Relaxed structures: P-6m2 NbN(10-10) on R-3m NaTlO2(10-14)

5 cells of NbN(10-10) on 2 of NaTlO2(10-14), with [1-21-6] along [20-2-1]; the film is strained by +3.9% and +1.6% in the plane and −1.4% along its normal. The learned potential PET-MAD placed the film on the substrate, for up to three pairs of terminations. DFT then relaxed up to 6 Å on each side of the interface, with the rest of the substrate held and the rest of the film rigid, and the same atoms of each slab alone.

The interface (25 N, 20 Na, 25 Nb, 40 O and 20 Tl atoms), relaxed in r2SCAN+rVV10:
130
Lattice="0 6.6583 0 -6.7131 0 0 0 0 48" pbc="T T F"
O -6.706 6.567 6.641
O -3.349 6.567 6.641
Na -5.032 4.779 6.671
Na -1.676 4.779 6.671
Tl -5.031 1.352 6.753
Tl -1.675 1.352 6.753
O -3.363 2.926 6.758
O -0.007 2.926 6.758
O -5.035 1.545 9.061
O -1.679 1.545 9.061
Tl -3.357 3.103 9.082
Tl 0 3.103 9.082
O -5.036 4.68 9.135
O -1.679 4.68 9.135
Na -3.357 6.441 9.1
Na -0.001 6.441 9.1
Na -5.035 1.472 11.449
Na -1.678 1.472 11.449
O -3.357 3.227 11.384
O 0 3.227 11.384
Tl -5.035 4.801 11.449
Tl -1.678 4.801 11.449
O -3.357 6.375 11.513
O 0 6.375 11.513
O -5.035 4.919 13.747
O -1.678 4.919 13.747
Na -3.357 3.164 13.812
Na 0 3.164 13.812
Tl -3.357 6.493 13.812
Tl 0 6.493 13.812
O -5.035 1.409 13.877
O -1.678 1.409 13.877
O -3.357 6.612 16.111
O 0 6.612 16.111
Tl -5.035 1.527 16.176
Tl -1.678 1.527 16.176
O -3.357 3.101 16.241
O 0 3.101 16.241
Na -5.035 4.856 16.176
Na -1.678 4.856 16.176
O -5.035 1.645 18.475
O -1.678 1.645 18.475
Tl -3.357 3.219 18.539
Tl 0 3.219 18.539
Na -3.357 6.548 18.539
Na 0 6.548 18.539
O -5.035 4.793 18.604
O -1.678 4.793 18.604
O -3.357 3.337 20.838
O 0 3.337 20.838
Na -5.035 1.582 20.903
Na -1.678 1.582 20.903
Tl -5.035 4.911 20.903
Tl -1.678 4.911 20.903
O -3.357 6.485 20.968
O 0 6.485 20.968
O -5.035 5.029 23.202
O -1.678 5.029 23.202
O -5.035 1.519 23.331
O -1.678 1.519 23.331
Na -3.357 3.274 23.267
Na 0 3.274 23.267
Tl -3.357 6.603 23.267
Tl 0 6.603 23.267
O -6.683 0.065 25.592
O -3.381 0.069 25.584
Tl -5.044 1.668 25.611
Tl -1.688 1.657 25.587
Na -1.684 4.935 25.608
Na -5.025 4.96 25.572
O -6.708 3.237 25.695
O -3.408 3.223 25.815
O -1.684 1.634 27.822
Na -6.652 0.028 27.997
O -5.178 1.964 27.968
Tl -0.105 3.293 28.025
Na -3.039 6.511 27.957
O -1.658 4.688 28.05
Tl -3.318 3.163 28.17
O -4.824 5.254 28.572
Nb -4.739 5.372 30.418
N -3.956 3.28 30.622
N -5.403 0.623 30.735
N -0.006 4.631 30.705
N -2.701 6.055 30.672
N -1.292 2.015 30.776
Nb -1.99 4.002 31.322
Nb -0.7 0.007 31.356
Nb -3.35 1.306 31.402
Nb -6.043 2.658 31.39
N -1.345 5.33 33.039
N -6.695 1.323 33.085
N -2.682 2.691 33.064
N -5.417 3.89 33.141
N -3.953 0.119 33.162
Nb -2.005 0.675 33.916
Nb -4.689 2.006 33.928
Nb -0.661 3.334 33.908
Nb -3.382 4.683 33.872
Nb -5.993 5.981 33.881
N -5.359 0.673 35.585
N -1.331 2.005 35.585
N -4.016 3.337 35.585
N -6.701 4.668 35.585
N -2.674 6 35.585
Nb -0.664 0.008 36.423
Nb -3.349 1.34 36.423
Nb -6.035 2.671 36.423
Nb -2.007 4.003 36.423
Nb -4.692 5.335 36.423
N -4.021 0.01 38.094
N -6.707 1.341 38.094
N -2.679 2.673 38.094
N -5.364 4.005 38.094
N -1.336 5.336 38.094
Nb -2.009 0.675 38.95
Nb -4.694 2.007 38.95
Nb -0.666 3.338 38.95
Nb -3.352 4.67 38.95
Nb -6.037 6.002 38.95
N -5.363 0.675 40.646
N -1.335 2.007 40.646
N -4.02 3.339 40.646
N -6.705 4.67 40.646
N -2.677 6.002 40.646
Nb -0.663 0.012 41.394
Nb -3.348 1.344 41.394
Nb -6.033 2.676 41.394
Nb -2.006 4.007 41.394
Nb -4.691 5.339 41.394

The strained slab of P-6m2 NbN(10-10) alone (25 N and 25 Nb atoms), relaxed in r2SCAN+rVV10:
50
Lattice="0 6.6583 0 -6.7131 0 0 0 0 24" pbc="T T F"
N -5.375 0.675 6.708
N -1.347 2.007 6.708
N -4.033 3.339 6.708
N -0.005 4.67 6.708
N -2.69 6.002 6.708
Nb -0.676 0.01 7.263
Nb -3.361 1.342 7.263
Nb -6.046 2.674 7.263
Nb -2.019 4.005 7.263
Nb -4.704 5.337 7.263
N -4.033 0.009 9.028
N -0.005 1.341 9.028
N -2.69 2.673 9.028
N -5.376 4.004 9.028
N -1.348 5.336 9.028
Nb -2.019 0.675 9.846
Nb -4.704 2.007 9.846
Nb -0.676 3.338 9.846
Nb -3.361 4.67 9.846
Nb -6.047 6.002 9.846
N -5.374 0.675 11.535
N -1.346 2.007 11.535
N -4.032 3.338 11.535
N -0.004 4.67 11.535
N -2.689 6.002 11.535
Nb -0.679 0.009 12.373
Nb -3.365 1.341 12.373
Nb -6.05 2.673 12.373
Nb -2.022 4.005 12.373
Nb -4.707 5.336 12.373
N -4.037 0.011 14.044
N -0.009 1.343 14.044
N -2.694 2.675 14.044
N -5.379 4.006 14.044
N -1.351 5.338 14.044
Nb -2.024 0.677 14.9
Nb -4.71 2.008 14.9
Nb -0.682 3.34 14.9
Nb -3.367 4.672 14.9
Nb -6.052 6.003 14.9
N -5.378 0.677 16.596
N -1.35 2.009 16.596
N -4.035 3.34 16.596
N -0.008 4.672 16.596
N -2.693 6.004 16.596
Nb -0.678 0.014 17.344
Nb -3.364 1.345 17.344
Nb -6.049 2.677 17.344
Nb -2.021 4.009 17.344
Nb -4.706 5.34 17.344
